Relaxed structures from a DFT study of S on O's site next to interstitial H in SiO2 (P3221)

They can include metastable forms, forms that only their symmetry keeps from distorting, and reference structures, such as a clean host or a free molecule. Many lattices were held, and may come from another functional. Learned potentials proposed many of the starting structures, and made any amorphous part.

A supercell with the defect (1 H, 47 O, 1 S and 24 Si atoms, charge +1), relaxed in r2SCAN:
73
Lattice="0 -8.5203 -5.416 0 8.5203 -5.416 9.8384 0 -5.416" pbc="T T T"
O 8.115 0.589 -13.838
O 6.221 -1.117 -13.263
O 8.753 3.094 -13.339
Si 9.687 4.213 -12.669
Si 9.713 -4.299 -12.56
Si 7.194 0.012 -12.635
O 8.768 -3.117 -12.001
O 6.312 1.192 -11.982
O 8.673 5.272 -11.956
O 8.141 -0.622 -11.492
O 5.611 3.687 -11.482
O 3.205 -0.647 -11.423
Si 6.218 2.343 -10.852
Si 3.784 -2.028 -10.826
Si 8.692 -1.988 -10.843
Si 8.762 6.242 -10.695
O 7.713 -6.077 -10.263
O 5.285 -1.783 -10.291
O 7.686 2.734 -10.279
O 2.797 2.505 -10.155
O 2.901 -2.563 -9.58
O 7.721 -2.478 -9.636
O 0.341 1.668 -9.627
O 5.283 1.804 -9.637
O 7.659 6.022 -9.581
Si 8.691 -6.567 -9.059
Si 6.223 -2.28 -9.077
Si 8.648 2.123 -9.139
Si 3.805 1.99 -9.002
Si 6.163 6.273 -8.994
Si 1.444 -2.403 -8.922
O 7.923 0.752 -8.646
O 5.681 -3.631 -8.403
O 3.295 0.581 -8.401
O 5.645 4.881 -8.387
O 0.951 -3.761 -8.223
O 3.772 -5.366 -7.897
O 1.414 -1.182 -7.874
O 6.202 -1.124 -7.916
O 8.782 3.111 -7.869
O 3.84 3.071 -7.802
Si 7.003 0.173 -7.474
Si 4.705 -4.223 -7.251
Si 2.331 -0.012 -7.243
Si 4.737 4.263 -7.202
H 9.568 -0.556 -7.024
O 1.436 -7.336 -6.579
O 3.776 -3.07 -6.61
O 1.358 1.124 -6.642
O 6.145 1.213 -6.627
O 3.766 5.392 -6.59
S 8.628 -0.266 -6.078
O 0.806 3.619 -6.102
O 3.246 -0.578 -6.035
O 5.714 3.719 -6.027
O 0.705 -4.909 -5.907
Si 1.305 2.223 -5.464
Si 1.335 -6.279 -5.353
Si 3.758 -1.974 -5.42
Si 6.207 2.316 -5.415
O 5.241 -1.761 -4.809
O 0.315 -1.72 -4.792
O 2.754 2.429 -4.796
O 0.406 6.41 -4.721
O 0.256 1.756 -4.319
O 2.778 -2.458 -4.222
O 5.245 1.807 -4.23
Si 1.305 -2.219 -3.619
Si 3.766 2.005 -3.614
O 0.75 -3.575 -2.951
O 3.325 0.603 -2.94
O 1.347 -1.066 -2.456
Si 2.365 0.022 -1.79

A supercell with the defect (1 H, 47 O, 1 S and 24 Si atoms, charge +1), relaxed in HSE06:
73
Lattice="0 -8.5203 -5.416 0 8.5203 -5.416 9.8384 0 -5.416" pbc="T T T"
O 8.13 0.597 -13.822
O 8.754 3.107 -13.353
O 6.236 -1.109 -13.273
Si 9.688 4.215 -12.674
Si 9.723 -4.297 -12.564
Si 7.206 0.01 -12.632
O 8.782 -3.122 -11.994
O 6.324 1.182 -11.975
O 8.681 5.272 -11.956
O 8.145 -0.635 -11.495
O 5.613 3.671 -11.496
O 3.219 -0.658 -11.441
Si 6.215 2.334 -10.854
Si 3.785 -2.032 -10.827
Si 8.69 -1.996 -10.84
Si 8.758 6.242 -10.699
O 7.7 -6.092 -10.254
O 5.275 -1.779 -10.274
O 7.672 2.731 -10.27
O 2.786 2.507 -10.146
O 5.27 1.8 -9.651
O 2.886 -2.556 -9.594
O 7.709 -2.491 -9.649
O 0.331 1.673 -9.633
O 7.645 6.025 -9.601
Si 8.689 -6.563 -9.057
Si 6.223 -2.28 -9.075
Si 8.644 2.13 -9.139
Si 3.803 1.994 -9.004
Si 6.161 6.28 -8.995
Si 1.439 -2.394 -8.925
O 7.93 0.766 -8.626
O 5.678 -3.624 -8.396
O 3.294 0.593 -8.395
O 5.653 4.893 -8.378
O 0.957 -3.746 -8.217
O 3.772 -5.357 -7.905
O 1.419 -1.172 -7.884
O 6.228 -1.128 -7.916
O 8.792 3.127 -7.883
O 3.854 3.078 -7.813
Si 7.015 0.169 -7.466
Si 4.707 -4.225 -7.251
Si 2.336 -0.011 -7.244
Si 4.75 4.261 -7.203
H 9.58 -0.55 -7.014
O 1.441 -7.353 -6.563
O 3.784 -3.079 -6.597
O 1.365 1.116 -6.633
O 6.149 1.192 -6.614
O 3.782 5.379 -6.577
S 8.636 -0.269 -6.075
O 0.802 3.608 -6.115
O 3.249 -0.589 -6.048
O 5.727 3.702 -6.041
O 0.712 -4.922 -5.923
Si 1.297 2.22 -5.466
Si 1.333 -6.284 -5.352
Si 3.752 -1.979 -5.419
Si 6.201 2.303 -5.415
O 5.224 -1.758 -4.795
O 0.3 -1.718 -4.775
O 2.736 2.434 -4.787
O 0.39 6.413 -4.711
O 0.242 1.757 -4.33
O 2.763 -2.455 -4.231
O 5.226 1.81 -4.24
Si 1.3 -2.214 -3.616
Si 3.756 2.013 -3.616
O 0.753 -3.566 -2.944
O 3.318 0.617 -2.937
O 1.353 -1.062 -2.459
Si 2.37 0.02 -1.791

A supercell with the defect (1 H, 47 O, 1 S and 24 Si atoms, charge +1), relaxed in PBEsol:
73
Lattice="0 -8.5203 -5.416 0 8.5203 -5.416 9.8384 0 -5.416" pbc="T T T"
O 8.115 0.56 -13.859
O 8.735 3.076 -13.317
O 6.192 -1.122 -13.249
Si 9.671 4.215 -12.664
Si 9.703 -4.301 -12.56
Si 7.182 0.014 -12.64
O 8.748 -3.106 -12.026
O 6.299 1.215 -12.008
O 8.646 5.29 -11.973
O 8.128 -0.605 -11.477
O 5.607 3.714 -11.459
O 3.193 -0.635 -11.414
Si 6.225 2.353 -10.852
Si 3.788 -2.023 -10.823
Si 8.684 -1.987 -10.847
Si 8.764 6.266 -10.704
O 7.736 -6.071 -10.276
O 5.298 -1.76 -10.295
O 7.706 2.746 -10.291
O 2.818 2.528 -10.167
O 2.919 -2.572 -9.563
O 7.73 -2.502 -9.627
O 0.364 1.659 -9.608
O 5.302 1.792 -9.626
O 7.675 6.032 -9.566
Si 8.699 -6.578 -9.056
Si 6.223 -2.287 -9.072
Si 8.656 2.113 -9.141
Si 3.812 1.984 -9.002
Si 6.162 6.27 -8.996
Si 1.444 -2.41 -8.924
O 7.927 0.725 -8.673
O 5.661 -3.65 -8.416
O 3.29 0.56 -8.427
O 5.648 4.86 -8.404
O 0.944 -3.785 -8.243
O 3.754 -5.39 -7.871
O 1.392 -1.192 -7.859
O 6.209 -1.148 -7.885
O 3.832 3.053 -7.781
O 8.767 3.087 -7.847
Si 7.025 0.162 -7.468
Si 4.688 -4.225 -7.243
Si 2.322 -0.009 -7.249
Si 4.739 4.259 -7.2
H 9.622 -0.582 -7.04
O 1.345 1.144 -6.666
O 1.425 -7.312 -6.594
O 3.74 -3.067 -6.612
O 6.145 1.21 -6.632
O 3.76 5.399 -6.6
S 8.666 -0.238 -6.08
O 0.8 3.645 -6.081
O 3.242 -0.555 -6.025
O 5.724 3.731 -6.013
O 0.699 -4.881 -5.884
Si 1.312 2.234 -5.466
Si 3.751 -1.965 -5.416
Si 6.217 2.313 -5.413
Si 1.341 -6.263 -5.349
O 5.251 -1.756 -4.826
O 0.32 -1.709 -4.81
O 2.777 2.445 -4.815
O 0.426 6.42 -4.746
O 0.28 1.744 -4.304
O 2.786 -2.442 -4.19
O 5.265 1.794 -4.213
Si 1.291 -2.217 -3.616
Si 3.77 1.996 -3.615
O 0.74 -3.589 -2.964
O 3.311 0.576 -2.968
O 1.293 -1.059 -2.436
Si 2.35 0.027 -1.792

A supercell with the defect (1 H, 47 O, 1 S and 24 Si atoms, charge +1), relaxed in RPBE:
73
Lattice="0 -8.5203 -5.416 0 8.5203 -5.416 9.8384 0 -5.416" pbc="T T T"
O 8.111 0.554 -13.876
O 8.724 3.069 -13.305
O 6.196 -1.14 -13.235
Si 9.674 4.212 -12.665
Si 9.689 -4.297 -12.565
Si 7.185 0.014 -12.641
O 8.73 -3.094 -12.035
O 6.281 1.213 -12.017
O 8.639 5.299 -11.991
O 8.151 -0.578 -11.471
O 3.2 -0.604 -11.389
O 5.62 3.726 -11.447
Si 3.788 -2.011 -10.822
Si 8.699 -1.974 -10.847
Si 6.226 2.349 -10.85
Si 8.765 6.255 -10.703
O 7.743 -6.042 -10.286
O 5.311 -1.762 -10.305
O 7.719 2.732 -10.296
O 2.828 2.545 -10.184
O 2.927 -2.576 -9.555
O 7.751 -2.49 -9.613
O 0.373 1.663 -9.61
O 5.305 1.785 -9.617
O 7.694 5.998 -9.548
Si 8.699 -6.573 -9.062
Si 6.23 -2.295 -9.073
Si 8.657 2.097 -9.13
Si 3.804 1.984 -9.005
Si 6.17 6.261 -8.996
Si 1.44 -2.411 -8.93
O 7.925 0.702 -8.668
O 5.684 -3.677 -8.429
O 3.275 0.553 -8.437
O 5.633 4.846 -8.422
O 0.925 -3.797 -8.27
O 3.75 -5.397 -7.856
O 6.178 -1.157 -7.874
O 1.371 -1.2 -7.85
O 3.804 3.053 -7.773
O 8.742 3.079 -7.831
Si 6.994 0.16 -7.466
Si 4.7 -4.229 -7.244
Si 2.31 -0.011 -7.246
Si 4.718 4.266 -7.204
H 9.559 -0.547 -7.01
O 1.325 1.143 -6.662
O 1.419 -7.297 -6.617
O 3.753 -3.055 -6.63
O 6.119 1.226 -6.64
O 3.736 5.419 -6.615
S 8.622 -0.239 -6.056
O 0.796 3.653 -6.062
O 3.244 -0.544 -6.018
O 5.711 3.755 -6.008
O 0.704 -4.856 -5.886
Si 1.312 2.234 -5.454
Si 1.345 -6.25 -5.361
Si 3.769 -1.96 -5.421
Si 6.215 2.332 -5.414
O 0.349 -1.709 -4.82
O 5.28 -1.735 -4.839
O 2.79 2.451 -4.818
O 0.438 6.437 -4.768
O 0.294 1.73 -4.275
O 2.814 -2.469 -4.193
O 5.282 1.794 -4.2
Si 1.314 -2.233 -3.618
Si 3.778 1.991 -3.61
O 0.758 -3.618 -2.977
O 3.328 0.559 -2.973
O 1.317 -1.084 -2.429
Si 2.354 0.026 -1.791
